Relaxed structures from a DFT study of interstitial Ta at the 30° Shockley partial in Si (Fd-3m)

They can include metastable forms and reference structures, such as a clean host or a free molecule. Learned potentials proposed many of the starting structures, and made any amorphous part.

The defect in the dipole's cell (Si576Ta, charge -1), relaxed in r2SCAN:
577
Lattice="20.5541 -18.8822 0.9265 19.5229 18.8822 -0.7957 0 0 15.3992" pbc="T T T"
Si 11.992 9.029 -0.32
Si 27.569 9.818 -0.259
Si 16.5 5.888 -0.152
Si 25.387 6.668 -0.17
Si 25.362 9.017 -0.183
Si 14.232 9.81 -0.205
Si 14.256 12.177 -0.185
Si 16.55 3.532 -0.085
Si 23.227 3.529 -0.072
Si 23.176 5.882 -0.123
Si 18.726 6.667 -0.122
Si 18.706 9.024 -0.139
Si 20.93 9.806 -0.133
Si 20.937 12.163 -0.105
Si 23.157 12.948 -0.13
Si 16.498 12.955 -0.118
Si 23.191 15.304 -0.066
Si 21.019 2.74 -0.046
Si 16.554 15.316 -0.044
Si 18.797 16.109 -0.019
Si 12.379 -0.413 0.14
Si 18.914 -0.399 0.081
Si 14.55 0.389 0.067
Si 21.119 0.386 0.061
Si 12.422 -2.78 0.266
Si 25.759 -2.746 0.251
Si 28.086 -6.664 0.401
Si 10.284 -6.03 0.434
Si 10.281 -3.723 0.435
Si 30.324 -3.453 0.438
Si 30.32 -5.841 0.5
Si 8.047 -6.732 0.558
Si 5.875 -2.775 0.672
Si 32.594 -2.729 0.809
Si 5.949 -0.393 0.849
Si 3.785 0.409 0.939
Si 39.544 -0.404 1.065
Si 37.353 0.404 1.117
Si 4.064 2.764 1.159
Si 6.332 3.529 1.241
Si 32.797 -0.392 1.279
Si 6.378 5.894 1.317
Si 33.138 3.566 1.371
Si 33.182 5.976 1.469
Si 8.627 6.647 1.516
Si 30.884 2.81 1.61
Si 28.721 6.697 1.623
Si 28.687 9.038 1.636
Si 10.875 9.841 1.577
Si 9.183 -0.624 1.718
Si 10.95 2.693 1.679
Si 13.136 5.879 1.679
Si 26.518 5.899 1.741
Si 15.356 9.03 1.734
Si 13.173 3.515 1.761
Si 26.553 3.548 1.777
Si 19.845 5.881 1.811
Si 15.367 6.668 1.757
Si 22.064 6.663 1.803
Si 22.039 9.016 1.788
Si 17.589 9.81 1.782
Si 24.256 9.796 1.753
Si 24.253 12.145 1.776
Si 17.604 12.17 1.81
Si 19.834 12.954 1.828
Si 28.82 -0.399 1.943
Si 24.48 0.391 1.939
Si 17.68 2.744 1.862
Si 24.353 2.747 1.852
Si 19.898 3.526 1.868
Si 19.883 15.312 1.899
Si 22.11 16.107 1.883
Si 15.597 -0.401 2.04
Si 22.275 -0.399 1.976
Si 11.245 0.366 2.036
Si 17.802 0.391 2.003
Si 17.973 -16.109 2.09
Si 20.196 -15.317 2.07
Si 20.244 -12.96 2.149
Si 20.181 -3.534 2.111
Si 15.725 -2.755 2.127
Si 22.398 -2.752 2.117
Si 15.853 -12.161 2.203
Si 22.472 -12.18 2.165
Si 15.835 -9.814 2.224
Si 22.487 -9.821 2.195
Si 18.045 -9.022 2.19
Si 24.718 -9.044 2.242
Si 18.021 -6.671 2.178
Si 24.706 -6.683 2.221
Si 13.572 -5.909 2.242
Si 20.236 -5.887 2.168
Si 13.527 -3.556 2.192
Si 26.897 -3.537 2.217
Si 11.374 -9.059 2.326
Si 26.936 -5.897 2.299
Si 9.168 -2.884 2.328
Si 29.119 -2.719 2.296
Si 30.873 0.586 2.277
Si 29.2 -9.853 2.4
Si 11.371 -6.721 2.367
Si 31.448 -6.659 2.46
Si 6.943 -5.961 2.502
Si 6.96 -3.621 2.547
Si 33.697 -5.904 2.656
Si 33.737 -3.54 2.725
Si 7.254 0.365 2.697
Si 36.004 -2.766 2.811
Si 2.712 -0.406 2.857
Si 0.522 0.402 2.909
Si 36.272 -0.407 3.032
Si 34.102 0.396 3.114
Si 7.476 2.706 3.149
Si 34.223 2.741 3.322
Ta 32.03 4.443 3.439
Si 32.088 6.86 3.448
Si 9.747 3.432 3.535
Si 29.693 3.66 3.543
Si 9.753 5.824 3.475
Si 11.992 9.03 3.53
Si 29.786 6.014 3.571
Si 11.988 6.649 3.576
Si 14.23 9.815 3.647
Si 27.586 9.799 3.589
Si 14.318 2.735 3.727
Si 27.599 2.723 3.722
Si 16.495 5.883 3.698
Si 23.19 5.883 3.726
Si 18.722 6.665 3.727
Si 25.403 6.67 3.677
Si 18.706 9.023 3.71
Si 25.37 9.02 3.667
Si 20.931 9.807 3.716
Si 14.25 12.185 3.67
Si 20.943 12.165 3.742
Si 23.167 12.949 3.717
Si 16.492 12.958 3.737
Si 27.69 0.361 3.846
Si 21.029 2.743 3.801
Si 16.543 3.525 3.766
Si 23.238 3.529 3.777
Si 16.542 15.319 3.81
Si 23.213 15.307 3.779
Si 18.783 16.111 3.836
Si 18.958 -0.394 3.919
Si 25.512 -0.411 3.916
Si 14.438 0.385 3.948
Si 21.163 0.39 3.899
Si 21.277 -16.112 3.991
Si 16.877 -15.299 4.02
Si 23.519 -15.322 4.018
Si 19.059 -2.748 4.026
Si 12.226 -0.431 4.046
Si 16.927 -12.953 4.114
Si 23.577 -12.963 4.093
Si 19.141 -12.171 4.085
Si 19.148 -9.815 4.113
Si 21.37 -9.034 4.116
Si 21.35 -6.678 4.102
Si 16.909 -5.888 4.104
Si 23.574 -5.902 4.131
Si 16.851 -3.537 4.051
Si 23.522 -3.547 4.065
Si 12.414 -2.777 4.122
Si 25.74 -2.755 4.104
Si 25.819 -12.189 4.159
Si 25.843 -9.822 4.181
Si 12.5 -9.741 4.247
Si 14.739 -9.026 4.162
Si 14.7 -6.677 4.156
Si 28.083 -9.042 4.298
Si 28.09 -6.663 4.25
Si 10.242 -5.918 4.295
Si 30.327 -5.842 4.348
Si 10.223 -3.556 4.3
Si 30.339 -3.455 4.285
Si 8.046 -6.735 4.409
Si 5.916 -2.794 4.513
Si 32.621 -2.733 4.645
Si 6.129 -0.431 4.636
Si 3.921 0.391 4.743
Si 30.918 0.62 4.719
Si 32.971 -0.396 5.011
Si 39.483 -0.402 4.952
Si 37.29 0.405 5.012
Si 4.083 2.755 4.999
Si 6.346 3.519 5.075
Si 6.386 5.887 5.158
Si 30.938 2.846 5.418
Si 33.208 3.598 5.37
Si 33.162 6.011 5.391
Si 8.632 6.645 5.362
Si 10.875 9.842 5.427
Si 10.922 2.679 5.543
Si 13.128 5.868 5.531
Si 28.706 6.7 5.521
Si 28.682 9.04 5.512
Si 13.158 3.5 5.614
Si 26.505 5.899 5.605
Si 15.362 6.66 5.607
Si 22.064 6.662 5.648
Si 15.355 9.024 5.582
Si 22.038 9.015 5.636
Si 17.589 9.806 5.631
Si 24.254 9.793 5.602
Si 24.249 12.142 5.63
Si 28.983 -0.361 5.703
Si 17.685 2.745 5.707
Si 24.341 2.745 5.716
Si 19.901 3.527 5.715
Si 26.536 3.547 5.656
Si 19.847 5.882 5.658
Si 17.608 12.166 5.656
Si 19.839 12.953 5.674
Si 19.89 15.311 5.74
Si 22.12 16.107 5.722
Si 15.632 -0.402 5.845
Si 17.828 0.392 5.823
Si 24.442 0.391 5.838
Si 17.95 -16.107 5.931
Si 20.181 -15.317 5.928
Si 22.247 -0.401 5.857
Si 20.24 -12.959 6.002
Si 22.468 -12.174 6.019
Si 22.488 -9.815 6.045
Si 18.045 -9.019 6.043
Si 18.019 -6.669 6.033
Si 20.234 -5.888 6.021
Si 13.533 -3.559 6.04
Si 20.178 -3.534 5.965
Si 15.731 -2.755 5.969
Si 22.392 -2.753 5.971
Si 11.088 0.347 5.986
Si 15.843 -12.149 6.051
Si 15.835 -9.806 6.084
Si 24.721 -9.035 6.094
Si 24.715 -6.672 6.071
Si 13.576 -5.912 6.087
Si 26.948 -5.881 6.145
Si 26.916 -3.513 6.064
Si 29.151 -2.692 6.134
Si 29.202 -9.854 6.249
Si 11.372 -9.06 6.201
Si 11.374 -6.725 6.181
Si 31.444 -6.657 6.314
Si 9.142 -2.875 6.306
Si 6.936 -5.964 6.356
Si 6.942 -3.626 6.425
Si 33.689 -5.894 6.515
Si 33.725 -3.525 6.592
Si 7.089 0.393 6.65
Si 35.99 -2.762 6.671
Si 2.774 -0.405 6.654
Si 0.581 0.4 6.717
Si 36.15 -0.397 6.926
Si 9.139 -0.622 6.96
Si 33.935 0.41 7.033
Si 7.449 2.723 7.019
Si 34.202 2.761 7.235
Si 9.748 5.829 7.329
Si 32.015 6.734 7.294
Si 9.733 3.44 7.391
Si 29.842 3.559 7.374
Si 29.828 5.912 7.407
Si 11.985 6.649 7.426
Si 11.993 9.029 7.378
Si 27.564 9.819 7.438
Si 16.501 5.887 7.546
Si 25.379 6.666 7.53
Si 25.36 9.015 7.52
Si 14.232 9.811 7.494
Si 14.257 12.179 7.514
Si 27.846 0.424 7.637
Si 14.331 2.735 7.572
Si 27.658 2.77 7.568
Si 16.551 3.531 7.613
Si 23.222 3.53 7.632
Si 23.17 5.882 7.58
Si 18.726 6.667 7.576
Si 18.706 9.024 7.56
Si 20.93 9.805 7.566
Si 20.938 12.163 7.593
Si 23.158 12.947 7.569
Si 16.499 12.955 7.581
Si 23.191 15.304 7.633
Si 25.636 -0.392 7.736
Si 21.016 2.74 7.655
Si 16.555 15.315 7.653
Si 18.799 16.108 7.68
Si 21.288 -16.113 7.833
Si 12.379 -0.413 7.839
Si 18.914 -0.399 7.781
Si 14.551 0.388 7.766
Si 21.117 0.386 7.762
Si 16.891 -15.303 7.89
Si 23.529 -15.324 7.859
Si 23.584 -12.964 7.937
Si 19.143 -12.17 7.94
Si 16.84 -3.538 7.904
Si 23.534 -3.534 7.913
Si 19.048 -2.751 7.878
Si 16.923 -12.947 7.963
Si 25.826 -12.194 8.004
Si 19.151 -9.813 7.963
Si 25.846 -9.825 8.028
Si 14.707 -9.036 8.015
Si 21.373 -9.03 7.968
Si 14.683 -6.687 8.01
Si 21.358 -6.673 7.952
Si 16.893 -5.892 7.957
Si 23.583 -5.892 7.979
Si 12.421 -2.781 7.965
Si 25.759 -2.744 7.952
Si 12.488 -9.81 8.114
Si 28.084 -9.042 8.146
Si 28.088 -6.661 8.101
Si 10.284 -6.03 8.142
Si 10.28 -3.724 8.139
Si 30.326 -3.445 8.141
Si 30.322 -5.836 8.201
Si 8.046 -6.731 8.258
Si 5.876 -2.776 8.37
Si 32.596 -2.715 8.521
Si 5.95 -0.394 8.547
Si 3.786 0.409 8.638
Si 39.549 -0.406 8.763
Si 37.358 0.401 8.813
Si 4.066 2.763 8.858
Si 6.334 3.529 8.94
Si 32.815 -0.373 8.979
Si 6.381 5.894 9.015
Si 33.1 3.624 9.151
Si 33.129 5.962 9.188
Si 8.629 6.647 9.215
Si 30.894 2.88 9.342
Si 28.698 6.718 9.319
Si 28.685 9.056 9.337
Si 10.877 9.84 9.276
Si 9.183 -0.623 9.415
Si 10.951 2.693 9.378
Si 13.137 5.878 9.377
Si 26.503 5.897 9.444
Si 15.357 9.028 9.432
Si 13.174 3.515 9.46
Si 26.541 3.544 9.492
Si 19.84 5.881 9.512
Si 15.368 6.667 9.455
Si 22.057 6.662 9.505
Si 22.036 9.016 9.489
Si 17.589 9.809 9.481
Si 24.252 9.796 9.453
Si 24.252 12.146 9.476
Si 17.605 12.169 9.509
Si 19.835 12.953 9.528
Si 28.827 -0.377 9.643
Si 24.476 0.392 9.641
Si 17.678 2.743 9.562
Si 24.344 2.746 9.557
Si 19.894 3.526 9.569
Si 19.884 15.311 9.598
Si 22.111 16.106 9.582
Si 15.596 -0.401 9.74
Si 22.272 -0.4 9.678
Si 11.245 0.366 9.735
Si 17.801 0.391 9.703
Si 17.974 -16.111 9.793
Si 20.198 -15.317 9.777
Si 20.178 -3.536 9.812
Si 15.725 -2.754 9.827
Si 22.395 -2.752 9.817
Si 20.248 -12.959 9.851
Si 15.822 -12.156 9.902
Si 22.477 -12.178 9.868
Si 15.822 -9.808 9.929
Si 22.49 -9.819 9.895
Si 18.039 -9.026 9.89
Si 24.721 -9.04 9.942
Si 18.016 -6.674 9.878
Si 24.71 -6.678 9.921
Si 13.569 -5.907 9.943
Si 20.234 -5.89 9.868
Si 13.527 -3.554 9.892
Si 26.902 -3.526 9.917
Si 26.941 -5.89 9.999
Si 9.166 -2.881 10.03
Si 29.126 -2.704 9.998
Si 30.886 0.62 9.957
Si 29.202 -9.853 10.099
Si 11.382 -9.054 10.059
Si 11.37 -6.719 10.079
Si 31.45 -6.659 10.159
Si 6.941 -5.959 10.201
Si 6.959 -3.62 10.247
Si 33.699 -5.904 10.356
Si 33.742 -3.539 10.428
Si 7.254 0.365 10.396
Si 36.01 -2.77 10.512
Si 2.714 -0.406 10.557
Si 0.524 0.4 10.609
Si 36.287 -0.414 10.733
Si 34.121 0.386 10.826
Si 7.479 2.706 10.848
Si 34.198 2.769 11.011
Si 32.029 6.72 11.133
Si 9.749 3.431 11.234
Si 29.788 3.72 11.235
Si 9.755 5.823 11.175
Si 11.993 9.028 11.229
Si 29.789 6.028 11.251
Si 11.989 6.647 11.275
Si 14.232 9.811 11.345
Si 27.581 9.808 11.29
Si 14.317 2.735 11.427
Si 27.651 2.772 11.414
Si 16.493 5.883 11.398
Si 23.181 5.882 11.427
Si 18.718 6.665 11.428
Si 25.393 6.672 11.378
Si 18.704 9.023 11.41
Si 25.367 9.022 11.368
Si 20.928 9.806 11.416
Si 14.253 12.179 11.367
Si 20.943 12.164 11.442
Si 23.166 12.95 11.416
Si 16.493 12.955 11.437
Si 27.697 0.404 11.54
Si 21.022 2.742 11.502
Si 16.542 3.525 11.466
Si 23.228 3.528 11.478
Si 16.544 15.316 11.513
Si 23.212 15.308 11.479
Si 18.785 16.108 11.537
Si 18.955 -0.396 11.619
Si 25.525 -0.397 11.613
Si 14.438 0.386 11.648
Si 21.159 0.389 11.599
Si 21.283 -16.115 11.693
Si 16.883 -15.309 11.738
Si 23.524 -15.322 11.718
Si 19.056 -2.75 11.726
Si 12.225 -0.43 11.746
Si 16.917 -12.953 11.81
Si 23.585 -12.962 11.792
Si 19.14 -12.171 11.783
Si 19.147 -9.815 11.812
Si 21.371 -9.034 11.816
Si 21.351 -6.677 11.802
Si 16.903 -5.893 11.804
Si 23.577 -5.898 11.83
Si 16.848 -3.54 11.751
Si 23.525 -3.541 11.764
Si 12.414 -2.776 11.823
Si 25.745 -2.745 11.804
Si 25.825 -12.188 11.858
Si 12.506 -9.831 11.948
Si 25.847 -9.821 11.88
Si 14.713 -9.03 11.864
Si 14.693 -6.681 11.856
Si 28.093 -6.661 11.949
Si 28.086 -9.041 11.997
Si 10.241 -5.91 11.998
Si 30.33 -5.842 12.046
Si 10.221 -3.55 12.002
Si 30.342 -3.454 11.983
Si 8.044 -6.727 12.11
Si 5.916 -2.793 12.213
Si 32.626 -2.735 12.35
Si 6.13 -0.431 12.335
Si 3.922 0.391 12.443
Si 30.934 0.614 12.413
Si 32.983 -0.405 12.723
Si 39.489 -0.405 12.654
Si 37.295 0.398 12.719
Si 4.088 2.755 12.698
Si 6.35 3.519 12.773
Si 33.125 3.621 12.947
Si 6.389 5.887 12.858
Si 33.139 5.957 13.031
Si 30.926 2.868 13.062
Si 8.633 6.644 13.061
Si 10.875 9.84 13.126
Si 10.923 2.679 13.244
Si 13.127 5.868 13.232
Si 28.704 6.717 13.218
Si 28.689 9.054 13.209
Si 13.158 3.501 13.315
Si 26.541 3.544 13.34
Si 26.504 5.898 13.3
Si 15.361 6.66 13.307
Si 22.061 6.662 13.349
Si 15.355 9.023 13.282
Si 22.036 9.015 13.337
Si 17.588 9.806 13.331
Si 24.252 9.796 13.302
Si 24.248 12.144 13.33
Si 28.988 -0.358 13.391
Si 17.683 2.745 13.408
Si 24.343 2.746 13.41
Si 19.897 3.527 13.416
Si 19.844 5.882 13.358
Si 17.608 12.166 13.357
Si 19.839 12.952 13.375
Si 19.891 15.31 13.442
Si 22.12 16.107 13.423
Si 15.631 -0.402 13.545
Si 17.826 0.392 13.523
Si 24.443 0.392 13.534
Si 17.959 -16.114 13.646
Si 20.187 -15.317 13.629
Si 22.247 -0.402 13.555
Si 20.246 -12.959 13.697
Si 22.474 -12.174 13.714
Si 22.49 -9.814 13.744
Si 18.041 -9.026 13.742
Si 18.015 -6.674 13.732
Si 20.231 -5.891 13.721
Si 13.533 -3.558 13.74
Si 20.175 -3.537 13.664
Si 15.73 -2.755 13.669
Si 22.391 -2.754 13.67
Si 11.088 0.348 13.686
Si 15.829 -12.155 13.753
Si 15.825 -9.807 13.779
Si 24.723 -9.035 13.792
Si 24.716 -6.671 13.769
Si 13.575 -5.911 13.786
Si 26.95 -5.88 13.845
Si 26.917 -3.512 13.762
Si 29.153 -2.691 13.831
Si 29.203 -9.855 13.948
Si 11.389 -9.069 13.879
Si 11.378 -6.732 13.874
Si 31.445 -6.66 14.013
Si 9.139 -2.869 14.006
Si 6.935 -5.961 14.057
Si 6.941 -3.624 14.126
Si 33.692 -5.904 14.211
Si 33.729 -3.539 14.29
Si 35.99 -2.765 14.372
Si 2.775 -0.405 14.354
Si 0.582 0.4 14.419
Si 7.088 0.394 14.35
Si 36.146 -0.399 14.631
Si 9.139 -0.619 14.662
Si 33.931 0.411 14.744
Si 7.449 2.724 14.719
Si 34.179 2.774 14.836
Si 9.747 5.829 15.029
Si 32.035 6.702 14.984
Si 9.733 3.44 15.091
Si 29.857 3.547 15.066
Si 29.838 5.902 15.096
Si 11.984 6.649 15.127
Si 27.852 0.419 15.333
Si 14.331 2.736 15.273
Si 27.669 2.765 15.251
Si 25.639 -0.394 15.43
Si 21.294 -16.113 15.533
Si 16.878 -15.307 15.593
Si 23.533 -15.324 15.555
Si 23.584 -12.965 15.636
Si 19.147 -12.171 15.628
Si 16.84 -3.539 15.603
Si 23.533 -3.535 15.611
Si 19.048 -2.752 15.577
Si 16.929 -12.951 15.66
Si 25.826 -12.195 15.702
Si 19.152 -9.814 15.662
Si 25.846 -9.827 15.727
Si 14.71 -9.04 15.716
Si 21.374 -9.031 15.666
Si 14.683 -6.689 15.708
Si 21.357 -6.674 15.651
Si 16.893 -5.893 15.656
Si 23.583 -5.893 15.678
Si 12.498 -9.833 15.793
Si 28.083 -9.044 15.845
